Relaxed structures from a DFT study of CH3C(CH)OH adsorbed on Cu(111)

They can include metastable forms and reference structures, such as a clean host or a free molecule. Learned potentials proposed many of the starting structures, and made any amorphous part.

A slab (C3Cu64H5O), relaxed in rev-vdW-DF2 with the first 32 atoms held:
73
Lattice="10.2041 0 0 -5.102 8.837 0 0 0 25" pbc="T T F"
Cu 1.276 0.736 6
Cu 3.826 0.736 6
Cu 6.378 0.736 6
Cu 8.929 0.736 6
Cu 0 2.946 6
Cu 2.551 2.946 6
Cu 5.102 2.946 6
Cu 7.653 2.946 6
Cu -1.276 5.155 6
Cu 1.275 5.155 6
Cu 3.826 5.155 6
Cu 6.378 5.155 6
Cu -2.551 7.364 6
Cu 0 7.364 6
Cu 2.551 7.364 6
Cu 5.102 7.364 6
Cu 0 0 8.083
Cu 2.551 0 8.083
Cu 5.102 0 8.083
Cu 7.653 0 8.083
Cu -1.276 2.209 8.083
Cu 1.275 2.209 8.083
Cu 3.826 2.209 8.083
Cu 6.378 2.209 8.083
Cu -2.551 4.418 8.083
Cu 0 4.418 8.083
Cu 2.551 4.418 8.083
Cu 5.102 4.418 8.083
Cu -3.827 6.628 8.083
Cu -1.276 6.628 8.083
Cu 1.276 6.628 8.083
Cu 3.826 6.628 8.083
Cu -0.028 1.497 10.149
Cu 2.523 1.502 10.149
Cu 5.074 1.496 10.148
Cu 7.624 1.494 10.147
Cu 6.347 3.703 10.143
Cu -2.584 5.907 10.136
Cu 5.074 5.904 10.137
Cu -3.856 8.125 10.148
Cu -1.31 8.119 10.138
Cu 1.246 8.122 10.148
Cu 3.801 8.116 10.139
Cu -1.281 3.688 10.176
Cu 1.246 3.702 10.18
Cu 3.769 3.688 10.185
Cu -0.022 5.905 10.155
Cu 2.518 5.905 10.161
Cu 1.24 0.717 12.181
Cu 3.81 0.749 12.193
Cu 8.875 0.746 12.19
Cu 6.342 0.767 12.219
Cu 5.07 2.969 12.21
Cu 7.613 2.971 12.209
Cu -1.336 5.191 12.184
Cu 1.246 5.236 12.219
Cu 3.815 5.191 12.194
Cu 6.342 5.178 12.214
Cu -2.584 7.383 12.208
Cu -0.046 7.411 12.196
Cu 2.523 7.413 12.2
Cu 5.066 7.382 12.206
Cu -0.045 2.94 12.289
Cu 2.515 2.958 12.319
C 1.314 2.63 13.903
H 1.258 1.637 14.375
O 1.16 4.932 14.425
C 0.979 3.603 14.792
H 0.578 5.529 14.936
C 0.456 3.422 16.18
H -0.53 3.908 16.287
H 0.336 2.359 16.415
H 1.133 3.879 16.92

A slab (C3Cu64H5O), relaxed in rev-vdW-DF2 with the first 32 atoms held:
73
Lattice="10.2041 0 0 -5.102 8.837 0 0 0 25" pbc="T T F"
Cu 1.276 0.736 6
Cu 3.826 0.736 6
Cu 6.378 0.736 6
Cu 8.929 0.736 6
Cu 0 2.946 6
Cu 2.551 2.946 6
Cu 5.102 2.946 6
Cu 7.653 2.946 6
Cu -1.276 5.155 6
Cu 1.275 5.155 6
Cu 3.826 5.155 6
Cu 6.378 5.155 6
Cu -2.551 7.364 6
Cu 0 7.364 6
Cu 2.551 7.364 6
Cu 5.102 7.364 6
Cu 0 0 8.083
Cu 2.551 0 8.083
Cu 5.102 0 8.083
Cu 7.653 0 8.083
Cu -1.276 2.209 8.083
Cu 1.275 2.209 8.083
Cu 3.826 2.209 8.083
Cu 6.378 2.209 8.083
Cu -2.551 4.418 8.083
Cu 0 4.418 8.083
Cu 2.551 4.418 8.083
Cu 5.102 4.418 8.083
Cu -3.827 6.628 8.083
Cu -1.276 6.628 8.083
Cu 1.276 6.628 8.083
Cu 3.826 6.628 8.083
Cu 2.516 1.487 10.145
Cu 7.627 1.489 10.148
Cu 1.244 3.7 10.146
Cu 3.796 3.704 10.146
Cu 6.351 3.701 10.142
Cu 5.067 5.917 10.134
Cu -3.867 8.121 10.135
Cu -1.307 8.115 10.137
Cu 1.25 8.119 10.145
Cu 3.795 8.118 10.142
Cu -0.033 1.517 10.182
Cu 5.075 1.488 10.151
Cu -1.288 3.7 10.181
Cu -2.573 5.903 10.154
Cu -0.025 5.893 10.179
Cu 2.499 5.898 10.176
Cu 1.243 0.735 12.199
Cu 3.797 0.75 12.213
Cu 6.344 0.754 12.221
Cu 8.889 0.756 12.207
Cu 2.555 2.944 12.173
Cu 5.075 2.963 12.211
Cu 7.604 2.951 12.188
Cu -1.369 5.206 12.23
Cu 3.811 5.184 12.196
Cu 6.314 5.178 12.191
Cu -2.601 7.407 12.19
Cu -0.032 7.406 12.182
Cu 2.512 7.387 12.208
Cu 5.058 7.39 12.211
Cu -0.006 2.959 12.325
Cu 1.265 5.156 12.294
C 0.848 3.877 13.924
H 1.729 3.431 14.406
O -1.119 5.087 14.433
C 0.107 4.57 14.829
H -1.4 5.833 14.998
C 0.442 4.833 16.261
H 1.415 4.399 16.519
H 0.491 5.919 16.454
H -0.326 4.411 16.929

A slab (C3Cu64H5O), relaxed in rev-vdW-DF2 with the first 32 atoms held:
73
Lattice="10.2041 0 0 -5.102 8.837 0 0 0 25" pbc="T T F"
Cu 1.276 0.736 6
Cu 3.826 0.736 6
Cu 6.378 0.736 6
Cu 8.929 0.736 6
Cu 0 2.946 6
Cu 2.551 2.946 6
Cu 5.102 2.946 6
Cu 7.653 2.946 6
Cu -1.276 5.155 6
Cu 1.275 5.155 6
Cu 3.826 5.155 6
Cu 6.378 5.155 6
Cu -2.551 7.364 6
Cu 0 7.364 6
Cu 2.551 7.364 6
Cu 5.102 7.364 6
Cu 0 0 8.083
Cu 2.551 0 8.083
Cu 5.102 0 8.083
Cu 7.653 0 8.083
Cu -1.276 2.209 8.083
Cu 1.275 2.209 8.083
Cu 3.826 2.209 8.083
Cu 6.378 2.209 8.083
Cu -2.551 4.418 8.083
Cu 0 4.418 8.083
Cu 2.551 4.418 8.083
Cu 5.102 4.418 8.083
Cu -3.827 6.628 8.083
Cu -1.276 6.628 8.083
Cu 1.276 6.628 8.083
Cu 3.826 6.628 8.083
Cu 7.626 1.488 10.148
Cu -1.302 3.703 10.137
Cu -2.584 5.914 10.136
Cu -0.029 5.906 10.147
Cu 2.529 5.901 10.15
Cu -3.856 8.117 10.141
Cu -1.313 8.12 10.14
Cu 1.242 8.113 10.136
Cu 3.801 8.118 10.149
Cu -0.026 1.489 10.15
Cu 2.517 1.521 10.187
Cu 5.068 1.495 10.157
Cu 1.258 3.694 10.152
Cu 3.8 3.696 10.177
Cu 6.341 3.696 10.155
Cu 5.047 5.896 10.179
Cu 3.786 0.736 12.194
Cu 6.359 0.733 12.197
Cu 1.235 0.752 12.209
Cu 8.899 0.752 12.22
Cu 5.119 2.93 12.221
Cu -0.051 2.957 12.191
Cu 7.645 2.963 12.196
Cu -1.321 5.176 12.209
Cu 1.199 5.199 12.182
Cu 6.36 5.188 12.184
Cu -2.592 7.385 12.215
Cu -0.043 7.39 12.206
Cu 2.514 7.402 12.189
Cu 5.067 7.386 12.209
Cu 2.502 2.976 12.326
Cu 3.772 5.187 12.289
C 2.853 4.184 13.913
O 4.899 3.117 14.432
H 2.026 4.73 14.391
C 3.841 3.931 14.813
H 5.696 3.279 14.975
C 3.921 4.41 16.226
H 4.837 5.009 16.379
H 3.06 5.041 16.473
H 3.958 3.562 16.929

A slab (C3Cu64H5O), relaxed in rev-vdW-DF2 with the first 32 atoms held:
73
Lattice="10.2041 0 0 -5.102 8.837 0 0 0 25" pbc="T T F"
Cu 1.276 0.736 6
Cu 3.826 0.736 6
Cu 6.378 0.736 6
Cu 8.929 0.736 6
Cu 0 2.946 6
Cu 2.551 2.946 6
Cu 5.102 2.946 6
Cu 7.653 2.946 6
Cu -1.276 5.155 6
Cu 1.275 5.155 6
Cu 3.826 5.155 6
Cu 6.378 5.155 6
Cu -2.551 7.364 6
Cu 0 7.364 6
Cu 2.551 7.364 6
Cu 5.102 7.364 6
Cu 0 0 8.083
Cu 2.551 0 8.083
Cu 5.102 0 8.083
Cu 7.653 0 8.083
Cu -1.276 2.209 8.083
Cu 1.275 2.209 8.083
Cu 3.826 2.209 8.083
Cu 6.378 2.209 8.083
Cu -2.551 4.418 8.083
Cu 0 4.418 8.083
Cu 2.551 4.418 8.083
Cu 5.102 4.418 8.083
Cu -3.827 6.628 8.083
Cu -1.276 6.628 8.083
Cu 1.276 6.628 8.083
Cu 3.826 6.628 8.083
Cu -0.026 1.483 10.137
Cu 5.067 1.484 10.146
Cu -1.31 3.703 10.134
Cu 6.346 3.699 10.146
Cu -2.579 5.914 10.142
Cu -3.852 8.117 10.14
Cu -1.309 8.115 10.143
Cu 1.241 8.113 10.144
Cu 3.798 8.117 10.147
Cu 2.514 1.518 10.187
Cu 7.621 1.488 10.153
Cu 1.256 3.705 10.155
Cu 3.79 3.695 10.152
Cu -0.005 5.889 10.188
Cu 2.514 5.902 10.157
Cu 5.059 5.904 10.159
Cu -0.076 2.943 12.14
Cu 1.225 0.752 12.207
Cu 3.787 0.75 12.207
Cu 6.336 0.752 12.216
Cu 8.888 0.755 12.221
Cu 5.087 2.946 12.187
Cu 7.612 2.965 12.215
Cu -1.327 5.172 12.207
Cu 3.818 5.19 12.197
Cu 6.349 5.176 12.202
Cu -2.591 7.386 12.212
Cu -0.043 7.385 12.209
Cu 2.51 7.414 12.184
Cu 5.068 7.394 12.204
Cu 2.508 2.962 12.322
Cu 1.227 5.17 12.337
C 2.428 4.334 13.824
H 3.305 4.97 14.096
H 0.556 2.763 14.259
C 1.783 4.034 15.009
O 0.753 3.183 15.139
H 2.968 5.347 16.241
C 2.158 4.617 16.336
H 1.28 5.104 16.787
H 2.468 3.814 17.023
